Relaxed crystal structures

Ga2GeSe (I-42d), relaxed in r2SCAN:
{"group": "I-42d", "cell": {"a": 5.732, "c": 11.583}, "sites": [["Ga", "8d", 0.2283, 0.25, 0.125], ["Ge", "4a", 0, 0, 0], ["Se", "4b", 0, 0, 0.5]]}

Zn2SeS (I-42d), relaxed in r2SCAN:
{"group": "I-42d", "cell": {"a": 5.527, "c": 11.045}, "sites": [["Zn", "8d", 0.2337, 0.25, 0.125], ["S", "4a", 0, 0, 0], ["Se", "4b", 0, 0, 0.5]]}

In2TeSe (P-6m2), relaxed in r2SCAN:
{"group": "P-6m2", "cell": {"a": 4.196, "c": 17.824}, "sites": [["In", "2g", 0, 0, 0.0781], ["In", "2h", "1/3", "2/3", 0.4212], ["Te", "2i", "2/3", "1/3", 0.1594], ["Se", "2g", 0, 0, 0.3554]]}

In2TeSe (R3m), relaxed in r2SCAN:
{"group": "R3m", "cell": {"a": 4.198, "c": 26.792}, "sites": [["In", "3a", 0, 0, 0], ["In", "3a", 0, 0, 0.1043], ["Te", "3a", 0, 0, 0.8248], ["Se", "3a", 0, 0, 0.6227]]}

Cd2SeS (I-42d), relaxed in r2SCAN:
{"group": "I-42d", "cell": {"a": 6.003, "c": 11.988}, "sites": [["Cd", "8d", 0.2355, 0.25, 0.125], ["S", "4a", 0, 0, 0], ["Se", "4b", 0, 0, 0.5]]}

Cd2SeS (Pna21), relaxed in r2SCAN:
{"group": "Pna2_1", "cell": {"a": 7.355, "b": 8.495, "c": 6.918}, "sites": [["S", "4a", 0.0805, 0.1258, 0], ["Se", "4a", 0.0857, 0.6241, 0.0002], ["Cd", "4a", 0.0762, 0.1188, 0.3684], ["Cd", "4a", 0.091, 0.6313, 0.3841]]}
